Relaxed structures: C2/m CuAl(001) on Cmce Ba2PdF6(100)

3 cells of CuAl(001) on 2 of Ba2PdF6(100), with [130] along [01-1]; the film is strained by +2.9% and +0.8% in the plane and −1.4% along its normal. The learned potential PET-MAD placed the film on the substrate, for up to three pairs of terminations. DFT then relaxed up to 6 Å on each side of the interface, with the rest of the substrate held and the rest of the film rigid, and the same atoms of each slab alone.

The interface (45 Al, 24 Ba, 45 Cu, 72 F and 12 Pd atoms), relaxed in r2SCAN+rVV10:
198
Lattice="6.1398 6.141 0 -6.1398 6.141 0 0 0 56" pbc="T T F"
F -1.484 4.646 7.038
F -4.645 7.627 7.033
F 1.495 7.627 7.033
F -1.484 10.786 7.038
Ba 0.006 3.067 8.256
Ba -3.067 6.137 8.255
Ba 3.072 6.137 8.255
Ba 0.006 9.208 8.256
F -1 1 9.602
F -5.137 5.144 9.597
F 1.003 5.144 9.597
F -1 7.141 9.602
F -2.068 4.059 9.666
F -4.054 8.219 9.659
F 2.085 8.219 9.659
F -2.068 10.2 9.666
Pd -3.066 3.067 11.04
Pd -6.138 6.141 11.011
Pd 0.001 6.141 11.011
Pd -3.066 9.209 11.04
F 2.084 2.089 12.425
F -2.084 4.052 12.425
F -5.154 5.159 12.425
F 0.986 5.159 12.425
F -0.986 7.123 12.425
F 5.154 7.123 12.425
F 2.084 8.23 12.425
F -2.084 10.193 12.425
Ba 0 3.071 13.755
Ba -3.07 6.141 13.755
Ba 3.07 6.141 13.755
Ba 0 9.211 13.755
F -1.535 1.568 15.284
F -1.535 4.639 15.284
F 1.535 4.573 15.284
F 4.605 4.639 15.284
F -4.605 7.643 15.284
F 1.535 7.643 15.284
F -1.535 7.709 15.284
F 1.535 10.714 15.284
Ba 0 0 16.814
Ba -3.07 3.07 16.814
Ba 3.07 3.07 16.814
Ba 0 6.141 16.814
F 0.986 2.089 18.143
F -0.986 4.052 18.143
F -4.056 5.159 18.143
F 2.084 5.159 18.143
F -2.084 7.123 18.143
F 4.056 7.123 18.143
F 0.986 8.23 18.143
F -0.986 10.193 18.143
Pd 0 3.071 19.547
Pd -3.07 6.141 19.547
Pd 3.07 6.141 19.547
Pd 0 9.211 19.547
F 0.986 2.089 20.95
F -0.986 4.052 20.95
F -4.056 5.159 20.95
F 2.084 5.159 20.95
F -2.084 7.123 20.95
F 4.056 7.123 20.95
F 0.986 8.23 20.95
F -0.986 10.193 20.95
Ba 0 0 22.28
Ba -3.07 3.07 22.28
Ba 3.07 3.07 22.28
Ba 0 6.141 22.28
F -1.535 1.568 23.809
F -1.535 4.639 23.809
F 1.535 4.573 23.809
F 4.605 4.639 23.809
F -4.605 7.643 23.809
F 1.535 7.643 23.809
F -1.535 7.709 23.809
F 1.535 10.714 23.809
Ba 0 3.071 25.339
Ba -3.07 6.141 25.339
Ba 3.07 6.141 25.339
Ba 0 9.211 25.339
F -2.441 9.713 26.156
F 0.961 5.266 26.574
F 0.98 11.249 26.577
F 4.818 7.412 26.698
F -2.246 4.089 26.793
F -1.126 7.077 26.79
F 1.986 8.148 26.913
F 1.698 1.986 27.16
Pd -2.966 9.178 27.981
Pd 0.014 6.108 28.068
Pd -5.921 6.253 28.135
Pd 3.091 9.132 28.222
F -1.316 9.985 28.848
F 1.36 5.332 29.334
F -2.103 4.061 29.603
F -1.143 6.744 29.582
F 2.438 7.993 29.748
F 2.495 2.672 29.829
F -0.327 1.319 29.864
Ba -3.756 6.21 30.107
Ba 3.926 5.783 30.316
Ba 0.118 8.616 30.665
Ba 0.166 3.629 30.771
F 0.365 11.043 31.036
F -2.07 5.6 32.085
F 1.764 5.707 32.062
F -2.056 9.818 32.057
F -4.445 7.827 32.15
Al 1.33 5.739 33.777
Al -1.601 5.751 33.753
Al -1.692 9.79 33.769
Al 1.359 1.662 33.858
Al -1.517 1.665 34.028
Cu -0.175 11.883 34.032
Cu -0.165 3.72 34.129
Cu -0.162 7.77 34.085
Al 1.159 9.827 34.225
Cu -2.435 3.714 35.1
Cu 3.715 5.719 35.059
Cu -2.408 7.774 35.094
Cu 2.083 3.698 35.158
Cu -4.061 5.771 35.178
Cu 2.099 7.743 35.152
Al -0.024 3.653 36.531
Al -0.016 7.803 36.509
Al -0.058 11.906 36.471
Al -2.088 5.739 36.602
Al -2.13 9.83 36.627
Al 3.985 7.783 36.677
Al 1.958 5.72 36.874
Al -4.166 7.773 36.901
Al 1.986 9.871 36.944
Cu -0.203 1.639 38.149
Cu -0.199 5.739 38.135
Cu -0.213 9.837 38.14
Cu -1.87 3.698 38.196
Cu 4.267 5.73 38.186
Cu -1.873 7.785 38.178
Al 0.548 3.691 39.43
Al -5.592 5.738 39.43
Al 0.548 7.785 39.43
Al 3.476 3.69 39.499
Al -2.664 5.737 39.499
Cu 2.014 5.736 39.465
Cu -4.125 7.783 39.465
Al 3.476 7.784 39.499
Cu 2.014 9.83 39.465
Cu -0.255 1.653 40.722
Cu -0.255 5.747 40.722
Cu -0.255 9.841 40.722
Cu -1.927 3.678 40.802
Cu 4.213 5.725 40.802
Cu -1.926 7.772 40.802
Al 2.065 5.756 42.01
Al -4.074 7.803 42.01
Al 2.065 9.85 42.01
Al 0.002 3.692 42.232
Al 0.002 7.786 42.232
Al 0.002 11.88 42.232
Al -2.056 5.717 42.452
Al 4.083 7.764 42.452
Al -2.056 9.811 42.452
Cu 0.263 1.635 43.738
Cu 1.935 3.702 43.66
Cu -4.205 5.749 43.66
Cu 0.263 5.729 43.738
Cu 1.934 7.796 43.66
Cu 0.263 9.823 43.738
Al -3.454 3.695 44.978
Al -0.548 3.69 45.042
Cu -1.997 5.739 44.986
Al 2.686 5.742 44.978
Al 5.592 5.737 45.042
Al -3.454 7.789 44.978
Al -0.548 7.784 45.042
Cu 4.143 7.786 44.986
Cu -1.997 9.833 44.986
Cu 0.258 1.645 46.232
Cu 1.902 3.692 46.227
Cu -4.238 5.739 46.227
Cu 0.258 5.739 46.232
Cu 1.902 7.786 46.227
Cu 0.258 9.833 46.232
Al -1.827 5.737 47.532
Al 4.312 7.784 47.532
Al -1.827 9.831 47.532
Al 1.93 5.739 47.902
Al -4.21 7.786 47.902
Al 1.93 9.833 47.902
Al 0.092 3.692 47.968
Al 0.092 7.786 47.968
Al 0.092 11.88 47.968
Cu -2.105 3.691 48.933
Cu 4.034 5.737 48.933
Cu -2.105 7.785 48.933
Cu 2.419 3.692 49.01
Cu -3.72 5.739 49.01
Cu 2.419 7.786 49.01

The strained slab of C2/m CuAl(001) alone (45 Al and 45 Cu atoms), relaxed in r2SCAN+rVV10:
90
Lattice="6.1398 6.141 0 -6.1398 6.141 0 0 0 28" pbc="T T F"
Al -1.574 1.649 6.463
Cu -0.171 3.696 6.476
Al -1.574 5.743 6.463
Cu -0.171 7.79 6.476
Al -1.574 9.837 6.463
Cu -0.171 11.884 6.476
Al 1.224 1.649 6.624
Al 1.224 5.743 6.624
Al 1.224 9.837 6.624
Cu -2.431 3.696 7.553
Cu 2.104 3.696 7.639
Cu -4.036 5.743 7.639
Cu 3.708 5.743 7.552
Cu -2.432 7.79 7.552
Cu 2.104 7.79 7.639
Al -0.049 3.695 8.936
Al -0.049 7.788 8.936
Al -0.049 11.883 8.936
Al -2.137 5.743 9.166
Al 4.003 7.789 9.166
Al -2.137 9.836 9.165
Al 1.994 5.742 9.421
Al -4.146 7.79 9.421
Al 1.994 9.836 9.421
Cu -0.189 1.648 10.62
Cu -0.189 5.742 10.62
Cu -0.189 9.836 10.62
Cu -1.845 3.696 10.671
Cu 4.295 5.743 10.671
Cu -1.844 7.79 10.671
Al 0.553 3.696 11.915
Al -5.587 5.743 11.915
Cu 2.019 5.741 11.95
Cu -4.12 7.788 11.95
Al 0.553 7.79 11.915
Cu 2.019 9.835 11.95
Al 3.481 3.695 11.984
Al -2.659 5.742 11.984
Al 3.481 7.789 11.984
Cu -0.25 1.658 13.207
Cu -0.25 5.752 13.207
Cu -0.25 9.846 13.207
Cu -1.922 3.682 13.287
Cu 4.218 5.729 13.287
Cu -1.921 7.776 13.287
Al 2.07 5.761 14.495
Al -4.069 7.808 14.495
Al 2.07 9.855 14.495
Al 0.007 3.697 14.717
Al 0.007 7.79 14.717
Al 0.007 11.884 14.717
Al -2.051 5.722 14.937
Al 4.088 7.769 14.937
Al -2.051 9.816 14.937
Cu 1.94 3.707 16.145
Cu -4.2 5.754 16.145
Cu 1.94 7.801 16.145
Cu 0.268 1.639 16.223
Cu 0.268 5.733 16.223
Cu 0.268 9.827 16.223
Al -3.449 3.7 17.463
Al -0.543 3.695 17.527
Cu -1.992 5.743 17.471
Al 2.691 5.747 17.463
Al 5.597 5.742 17.527
Al -3.449 7.794 17.463
Al -0.543 7.789 17.527
Cu 4.148 7.79 17.471
Cu -1.992 9.837 17.471
Cu 0.263 1.65 18.717
Cu 1.907 3.696 18.712
Cu -4.233 5.743 18.712
Cu 0.263 5.744 18.717
Cu 1.907 7.79 18.712
Cu 0.263 9.838 18.717
Al -1.822 5.742 20.017
Al 4.317 7.788 20.017
Al -1.822 9.836 20.017
Al 1.935 5.744 20.387
Al -4.205 7.791 20.387
Al 1.935 9.838 20.387
Al 0.097 3.697 20.453
Al 0.097 7.79 20.453
Al 0.097 11.884 20.453
Cu -2.1 3.695 21.418
Cu 4.039 5.742 21.418
Cu -2.1 7.789 21.418
Cu 2.424 3.696 21.495
Cu -3.715 5.743 21.495
Cu 2.424 7.79 21.495

The interface (45 Al, 24 Ba, 45 Cu, 72 F and 12 Pd atoms), relaxed in r2SCAN+rVV10:
198
Lattice="6.1398 6.141 0 -6.1398 6.141 0 0 0 56" pbc="T T F"
F -1.484 4.646 7.094
F -4.645 7.627 7.089
F 1.495 7.627 7.089
F -1.484 10.786 7.094
Ba 0.006 3.067 8.312
Ba -3.067 6.137 8.311
Ba 3.072 6.137 8.311
Ba 0.006 9.208 8.312
F -1 1 9.658
F -2.068 4.059 9.722
F -5.137 5.144 9.653
F 1.003 5.144 9.653
F -1 7.141 9.658
F -4.054 8.219 9.716
F 2.085 8.219 9.716
F -2.068 10.2 9.722
Pd -3.066 3.067 11.096
Pd -6.138 6.141 11.067
Pd 0.001 6.141 11.067
Pd -3.066 9.209 11.096
F 2.084 2.089 12.482
F -2.084 4.052 12.482
F -5.154 5.159 12.482
F 0.986 5.159 12.482
F -0.986 7.123 12.482
F 5.154 7.123 12.482
F 2.084 8.23 12.482
F -2.084 10.193 12.482
Ba 0 3.071 13.811
Ba -3.07 6.141 13.811
Ba 3.07 6.141 13.811
Ba 0 9.211 13.811
F -1.535 1.568 15.341
F -1.535 4.639 15.341
F 1.535 4.573 15.341
F 4.605 4.639 15.341
F -4.605 7.643 15.341
F 1.535 7.643 15.341
F -1.535 7.709 15.341
F 1.535 10.714 15.341
Ba 0 0 16.87
Ba -3.07 3.07 16.87
Ba 3.07 3.07 16.87
Ba 0 6.141 16.87
F 0.986 2.089 18.2
F -0.986 4.052 18.2
F -4.056 5.159 18.2
F 2.084 5.159 18.2
F -2.084 7.123 18.2
F 4.056 7.123 18.2
F 0.986 8.23 18.2
F -0.986 10.193 18.2
Pd 0 3.071 19.603
Pd -3.07 6.141 19.603
Pd 3.07 6.141 19.603
Pd 0 9.211 19.603
F 0.986 2.089 21.007
F -0.986 4.052 21.007
F -4.056 5.159 21.007
F 2.084 5.159 21.007
F -2.084 7.123 21.007
F 4.056 7.123 21.007
F 0.986 8.23 21.007
F -0.986 10.193 21.007
Ba 0 0 22.336
Ba -3.07 3.07 22.336
Ba 3.07 3.07 22.336
Ba 0 6.141 22.336
F -1.535 1.568 23.866
F -1.535 4.639 23.866
F 1.535 4.573 23.866
F 4.605 4.639 23.866
F -4.605 7.643 23.866
F 1.535 7.643 23.866
F -1.535 7.709 23.866
F 1.535 10.714 23.866
Ba 0 3.071 25.395
Ba -3.07 6.141 25.395
Ba 3.07 6.141 25.395
Ba 0 9.211 25.395
F -3.808 8.388 26.443
F -0.89 7.066 26.649
F 5.173 7.084 26.668
F 2.178 8.346 26.702
F -1.969 4.126 26.798
F -5.07 5.122 26.799
F 4.16 4.239 26.912
F 1.078 5.082 26.876
Pd 3.011 3.113 28.06
Pd -3.017 3.157 28.146
Pd 0.002 0.008 28.164
Pd -0.019 6.134 28.195
F -4.097 7.932 29.178
F 4.981 7.08 29.534
F -1.169 7.184 29.504
F 2.024 8.367 29.493
F -2.032 4.106 29.598
F 3.538 4.125 29.665
F -5.032 5.346 29.715
F 0.818 5.251 29.824
Ba -0.249 9.438 30.357
Ba 0.151 2.896 30.595
Ba -2.966 6.144 30.916
Ba 2.852 6.418 31.074
F -1.898 2.254 31.932
F 4.806 4.957 31.934
F -3.817 8.312 31.86
F 0.739 7.834 32.039
Cu 2.432 2.624 33.805
Cu 0.519 8.713 33.829
Cu -1.592 10.415 33.765
Cu -1.618 2.622 33.858
Cu -3.689 4.279 33.947
Cu 0.453 4.286 33.948
Al -1.616 4.711 35.02
Al 2.53 4.668 35.039
Al -3.684 6.567 34.951
Al 0.451 6.56 34.995
Al 4.537 6.577 35.016
Al 0.408 10.74 35.092
Al -1.613 8.488 35.248
Al 0.416 2.344 35.34
Al 2.51 8.49 35.392
Cu -3.656 4.747 36.725
Cu 0.437 4.725 36.714
Cu 4.534 4.731 36.706
Cu -5.698 6.407 36.685
Cu -1.617 6.432 36.683
Cu 2.481 6.399 36.71
Al -3.662 7.161 37.928
Al 0.432 7.155 37.931
Al 4.529 7.153 37.92
Cu -1.612 8.652 37.932
Cu 0.435 2.506 37.968
Al -1.607 3.997 37.964
Al 2.488 3.992 37.966
Cu 2.487 8.647 37.984
Al 0.438 10.127 37.977
Cu -5.716 6.381 39.246
Cu -1.623 6.381 39.246
Cu 2.47 6.381 39.246
Cu -3.647 4.709 39.326
Cu 0.446 4.709 39.326
Cu 4.539 4.709 39.326
Al 0.415 2.561 40.534
Al -1.632 8.702 40.534
Al 2.461 8.702 40.534
Al -3.661 6.638 40.756
Al 0.432 6.638 40.756
Al 4.525 6.638 40.756
Al -1.593 4.579 40.976
Al 2.5 4.579 40.976
Al 0.453 10.72 40.976
Cu -1.625 2.43 42.184
Cu -3.671 8.571 42.184
Cu 0.422 8.571 42.184
Cu 0.442 0.758 42.262
Cu -1.604 6.899 42.262
Cu 2.489 6.899 42.262
Al 0.433 3.167 43.487
Cu -1.611 4.634 43.523
Cu 2.482 4.634 43.523
Al -1.614 9.308 43.487
Al 2.479 9.308 43.487
Cu 0.435 10.775 43.523
Al -3.659 6.096 43.557
Al 0.434 6.096 43.557
Al 4.527 6.096 43.557
Cu 0.433 0.704 44.838
Cu -1.613 2.362 44.784
Cu -1.613 6.845 44.838
Cu 2.48 6.845 44.838
Cu -3.659 8.503 44.784
Cu 0.434 8.503 44.784
Al -1.61 4.664 46.01
Al 2.483 4.664 46.01
Al 0.437 10.805 46.01
Al 0.434 2.654 46.26
Al -1.612 8.794 46.26
Al 2.481 8.794 46.26
Al -3.659 6.706 46.496
Al 0.434 6.706 46.496
Al 4.527 6.706 46.496
Cu -1.613 2.96 47.849
Cu 2.48 2.96 47.849
Cu -3.658 4.53 47.789
Cu 0.436 4.53 47.789
Cu 4.529 4.53 47.789
Cu 0.434 9.101 47.849
Al 2.481 5.45 48.772
Al -1.613 5.45 48.772
Al 0.434 11.591 48.772
Cu -3.661 6.831 48.943
Cu 0.432 6.831 48.943
Cu 4.526 6.831 48.943
Al 0.433 2.092 48.964
Al -1.613 8.233 48.964
Al 2.48 8.233 48.964

The strained slab of C2/m CuAl(001) alone (45 Al and 45 Cu atoms), relaxed in r2SCAN+rVV10:
90
Lattice="6.1398 6.141 0 -6.1398 6.141 0 0 0 28" pbc="T T F"
Cu -1.643 2.651 6.521
Cu 2.451 2.651 6.521
Cu -3.689 4.219 6.466
Cu 0.404 4.219 6.466
Cu 0.404 8.792 6.521
Cu -1.642 10.36 6.466
Al -1.643 4.785 7.528
Al 2.451 4.786 7.528
Al -3.689 6.566 7.478
Al 0.404 6.566 7.478
Al 4.497 6.566 7.478
Al 0.404 10.926 7.528
Al 0.404 2.304 7.885
Al -1.643 8.445 7.885
Al 2.451 8.445 7.885
Cu -3.688 4.743 9.239
Cu 0.405 4.743 9.239
Cu 4.498 4.743 9.239
Cu -5.737 6.41 9.254
Cu -1.643 6.41 9.254
Cu 2.45 6.41 9.254
Cu 0.404 2.514 10.499
Al -1.639 3.987 10.482
Al 2.454 3.987 10.482
Al -3.692 7.174 10.455
Al 0.401 7.174 10.455
Al 4.494 7.174 10.455
Cu -1.642 8.655 10.499
Cu 2.451 8.655 10.499
Al 0.407 10.128 10.482
Cu -5.747 6.381 11.774
Cu -1.654 6.381 11.774
Cu 2.44 6.381 11.774
Cu -3.678 4.709 11.854
Cu 0.415 4.709 11.854
Cu 4.509 4.709 11.854
Al 0.384 2.561 13.062
Al -1.663 8.702 13.062
Al 2.43 8.702 13.062
Al -3.692 6.638 13.284
Al 0.401 6.638 13.284
Al 4.495 6.638 13.284
Al -1.624 4.579 13.504
Al 2.469 4.579 13.504
Al 0.423 10.72 13.504
Cu -1.655 2.43 14.712
Cu -3.702 8.571 14.712
Cu 0.391 8.571 14.712
Cu 0.412 0.758 14.79
Cu -1.635 6.899 14.79
Cu 2.458 6.899 14.79
Al 0.402 3.167 16.016
Al -1.645 9.308 16.016
Al 2.449 9.308 16.016
Cu -1.642 4.634 16.051
Cu 2.451 4.634 16.051
Al -3.69 6.096 16.085
Al 0.403 6.096 16.085
Al 4.496 6.096 16.085
Cu 0.404 10.775 16.051
Cu -1.643 2.362 17.312
Cu -3.69 8.503 17.312
Cu 0.403 8.503 17.312
Cu 0.403 0.704 17.366
Cu -1.644 6.845 17.366
Cu 2.449 6.845 17.366
Al -1.641 4.664 18.538
Al 2.453 4.664 18.538
Al 0.406 10.805 18.538
Al 0.404 2.654 18.788
Al -1.643 8.794 18.788
Al 2.45 8.794 18.788
Al -3.69 6.706 19.024
Al 0.403 6.706 19.024
Al 4.496 6.706 19.024
Cu -3.688 4.53 20.317
Cu 0.405 4.53 20.317
Cu 4.498 4.53 20.317
Cu -1.644 2.96 20.377
Cu 2.45 2.96 20.377
Cu 0.403 9.101 20.377
Al -1.643 5.45 21.3
Al 2.45 5.45 21.3
Al 0.403 11.591 21.3
Al 0.403 2.092 21.493
Cu -3.691 6.831 21.471
Cu 0.402 6.831 21.471
Cu 4.495 6.831 21.471
Al -1.644 8.233 21.493
Al 2.449 8.233 21.493

The interface (45 Al, 24 Ba, 45 Cu, 72 F and 12 Pd atoms), relaxed in r2SCAN+rVV10:
198
Lattice="6.1398 6.141 0 -6.1398 6.141 0 0 0 56" pbc="T T F"
F -1.484 4.646 7.186
F -4.645 7.627 7.182
F 1.495 7.627 7.182
F -1.484 10.786 7.186
Ba 0.006 3.067 8.405
Ba -3.067 6.137 8.404
Ba 3.072 6.137 8.404
Ba 0.006 9.208 8.405
F -5.137 5.144 9.745
F 1.003 5.144 9.745
F -1 1 9.751
F -2.068 4.059 9.815
F -1 7.141 9.751
F -4.054 8.219 9.808
F 2.085 8.219 9.808
F -2.068 10.2 9.815
Pd -3.066 3.067 11.189
Pd -6.138 6.141 11.159
Pd 0.001 6.141 11.159
Pd -3.066 9.209 11.189
F 2.084 2.089 12.574
F -2.084 4.052 12.574
F -5.154 5.159 12.574
F 0.986 5.159 12.574
F -0.986 7.123 12.574
F 5.154 7.123 12.574
F 2.084 8.23 12.574
F -2.084 10.193 12.574
Ba 0 3.071 13.904
Ba -3.07 6.141 13.904
Ba 3.07 6.141 13.904
Ba 0 9.211 13.904
F -1.535 1.568 15.433
F -1.535 4.639 15.433
F 1.535 4.573 15.433
F 4.605 4.639 15.433
F -4.605 7.643 15.433
F 1.535 7.643 15.433
F -1.535 7.709 15.433
F 1.535 10.714 15.433
Ba 0 0 16.962
Ba -3.07 3.07 16.962
Ba 3.07 3.07 16.962
Ba 0 6.141 16.962
F 0.986 2.089 18.292
F -0.986 4.052 18.292
F -4.056 5.159 18.292
F 2.084 5.159 18.292
F -2.084 7.123 18.292
F 4.056 7.123 18.292
F 0.986 8.23 18.292
F -0.986 10.193 18.292
Pd 0 3.071 19.696
Pd -3.07 6.141 19.696
Pd 3.07 6.141 19.696
Pd 0 9.211 19.696
F 0.986 2.089 21.099
F -0.986 4.052 21.099
F -4.056 5.159 21.099
F 2.084 5.159 21.099
F -2.084 7.123 21.099
F 4.056 7.123 21.099
F 0.986 8.23 21.099
F -0.986 10.193 21.099
Ba 0 0 22.429
Ba -3.07 3.07 22.429
Ba 3.07 3.07 22.429
Ba 0 6.141 22.429
F -1.535 1.568 23.958
F -1.535 4.639 23.958
F 1.535 4.573 23.958
F 4.605 4.639 23.958
F -4.605 7.643 23.958
F 1.535 7.643 23.958
F -1.535 7.709 23.958
F 1.535 10.714 23.958
Ba 0 3.071 25.487
Ba -3.07 6.141 25.487
Ba 3.07 6.141 25.487
Ba 0 9.211 25.487
F -2.313 3.926 26.622
F 2.037 2.09 26.767
F 0.992 5.12 26.796
F -0.974 7.116 26.769
F -2.075 10.149 26.784
F -5.128 5.192 26.919
F 5.098 7.076 26.988
F 2.001 8.018 27.03
Pd 3.033 3.047 28.168
Pd -0.021 6.108 28.181
Pd 3.055 9.21 28.241
Pd -0.007 12.224 28.392
F -2.27 4.458 29.421
F 1.914 2.113 29.52
F -1.077 7.126 29.534
F 0.971 5.08 29.567
F -2.03 10.104 29.563
F -4.989 5.3 29.852
F 5.012 6.766 29.92
F 2.578 8.171 29.901
Ba -0.421 3.046 30.487
Ba 0.263 9.108 30.504
Ba -3.033 6.6 31.138
Ba 2.929 5.604 31.189
F 0.94 7.042 31.877
F 1.578 3.458 31.984
F -1.274 4.964 31.977
F -1.705 8.704 32.047
Cu -0.71 0.942 33.833
Cu 0.743 2.987 33.761
Cu 0.69 7.069 33.804
Cu -0.832 9.123 33.813
Cu 0.613 11.178 33.83
Cu -0.79 5.04 33.856
Al 1.56 9.154 34.817
Al -1.625 2.947 34.872
Al 4.483 5.059 34.898
Al -4.563 7.067 34.872
Cu -3.137 5.022 35.011
Al 1.593 5.033 34.962
Al -1.666 7.081 35.042
Cu 3.037 7.094 34.983
Cu -3.12 9.129 35.084
Cu 0.798 7.097 36.237
Cu 0.781 2.972 36.254
Cu -0.911 5.006 36.29
Cu -0.903 9.158 36.308
Cu 0.806 11.189 36.341
Cu -0.915 0.923 36.36
Al -3.036 5.045 37.546
Al 3.086 7.062 37.528
Al -3.038 9.145 37.57
Al 1.039 5.028 37.742
Al -5.088 7.095 37.747
Al 1.067 9.122 37.719
Al -1.043 2.969 37.959
Al -1.023 7.088 37.969
Al -1.042 11.186 37.989
Cu 2.963 5.047 39.21
Cu -3.177 7.094 39.21
Cu 2.963 9.141 39.21
Cu 1.292 2.979 39.287
Cu -4.848 5.026 39.287
Cu 1.292 7.073 39.287
Cu -0.973 2.987 40.548
Al -2.44 5.036 40.513
Cu -0.973 7.081 40.548
Al 3.7 7.083 40.513
Al -2.44 9.13 40.513
Cu -0.973 11.175 40.548
Al 0.488 0.941 40.582
Al 0.488 5.035 40.582
Al 0.488 9.129 40.582
Cu 2.897 5.045 41.805
Cu -3.242 7.092 41.805
Cu 2.898 9.139 41.805
Cu 1.226 2.975 41.885
Cu -4.914 5.022 41.885
Cu 1.226 7.069 41.885
Al -0.922 3.007 43.093
Al -0.922 7.101 43.093
Al -0.922 11.195 43.093
Al -2.985 5.037 43.315
Al 3.154 7.084 43.315
Al -2.985 9.13 43.315
Al 1.096 5.015 43.535
Al -5.044 7.062 43.535
Al 1.096 9.109 43.535
Cu -1.056 5.043 44.743
Cu 5.083 7.09 44.743
Cu -1.056 9.137 44.743
Cu -2.718 2.991 44.778
Cu 3.422 5.038 44.778
Cu -2.718 7.085 44.778
Al -0.299 2.994 46.035
Cu 1.175 5.04 46.029
Cu -4.965 7.087 46.029
Al -0.299 7.088 46.035
Cu 1.175 9.133 46.029
Al -0.299 11.182 46.035
Al 2.639 2.994 46.082
Al -3.5 5.041 46.082
Al 2.639 7.088 46.082
Cu -1.077 5.04 47.349
Cu 5.063 7.088 47.349
Cu -1.077 9.134 47.349
Cu -2.743 2.994 47.4
Cu 3.397 5.041 47.4
Cu -2.743 7.088 47.4
Al 1.153 5.039 48.58
Al -4.987 7.086 48.58
Al 1.153 9.133 48.58
Al -0.726 2.994 48.881
Al -3.073 5.041 48.898
Al -0.726 7.088 48.881
Al 3.067 7.088 48.898
Al -3.072 9.135 48.898
Al -0.726 11.182 48.881

The strained slab of C2/m CuAl(001) alone (45 Al and 45 Cu atoms), relaxed in r2SCAN+rVV10:
90
Lattice="6.1398 6.141 0 -6.1398 6.141 0 0 0 28" pbc="T T F"
Cu 0.653 2.994 6.438
Cu 0.653 7.088 6.437
Cu 0.653 11.182 6.438
Cu -0.696 0.947 6.462
Cu -0.696 5.041 6.462
Cu -0.695 9.135 6.462
Al 1.63 5.041 7.414
Al -4.51 7.088 7.414
Al 1.63 9.135 7.414
Al -1.646 2.994 7.457
Al 4.494 5.041 7.457
Al -1.646 7.088 7.457
Cu -3.093 5.04 7.603
Cu 3.046 7.088 7.603
Cu -3.093 9.134 7.603
Cu -0.898 0.947 8.939
Cu 0.834 2.993 8.908
Cu -0.899 5.041 8.939
Cu 0.834 7.087 8.908
Cu -0.899 9.135 8.939
Cu 0.834 11.181 8.908
Al -3.021 5.045 10.136
Al 3.119 7.092 10.136
Al -3.021 9.139 10.136
Al 1.079 5.039 10.316
Al -5.06 7.086 10.316
Al 1.079 9.133 10.316
Al -1.026 2.995 10.548
Al -1.026 7.089 10.548
Al -1.026 11.183 10.548
Cu 2.983 5.053 11.795
Cu -3.156 7.1 11.795
Cu 2.984 9.147 11.795
Cu 1.312 2.986 11.872
Cu -4.827 5.033 11.872
Cu 1.312 7.08 11.872
Cu -0.953 2.993 13.133
Al -2.419 5.043 13.098
Cu -0.953 7.087 13.133
Al 3.721 7.09 13.098
Al -2.419 9.137 13.098
Cu -0.953 11.181 13.133
Al 0.509 0.948 13.167
Al 0.509 5.041 13.167
Al 0.509 9.135 13.167
Cu 2.918 5.052 14.39
Cu -3.222 7.099 14.39
Cu 2.918 9.146 14.39
Cu 1.246 2.982 14.47
Cu -4.893 5.029 14.47
Cu 1.246 7.076 14.47
Al -0.901 3.014 15.679
Al -0.901 7.108 15.679
Al -0.901 11.202 15.679
Al -2.965 5.043 15.9
Al 3.175 7.09 15.9
Al -2.965 9.137 15.9
Al 1.116 5.022 16.12
Al -5.023 7.069 16.12
Al 1.116 9.116 16.12
Cu -1.036 5.05 17.329
Cu 5.104 7.097 17.329
Cu -1.035 9.144 17.329
Cu -2.697 2.998 17.363
Cu 3.443 5.045 17.363
Cu -2.697 7.092 17.363
Al -0.279 3.001 18.62
Cu 1.196 5.046 18.615
Cu -4.944 7.093 18.615
Al -0.279 7.095 18.62
Cu 1.196 9.14 18.615
Al -0.279 11.189 18.62
Al 2.66 3 18.667
Al -3.48 5.047 18.667
Al 2.66 7.094 18.667
Cu -1.056 5.047 19.934
Cu 5.084 7.094 19.934
Cu -1.056 9.141 19.934
Cu -2.722 3.001 19.986
Cu 3.417 5.048 19.986
Cu -2.722 7.095 19.986
Al 1.174 5.046 21.166
Al -4.966 7.093 21.166
Al 1.174 9.14 21.166
Al -0.705 3.001 21.466
Al -3.052 5.048 21.483
Al -0.705 7.095 21.466
Al 3.088 7.095 21.483
Al -3.052 9.142 21.483
Al -0.705 11.189 21.466
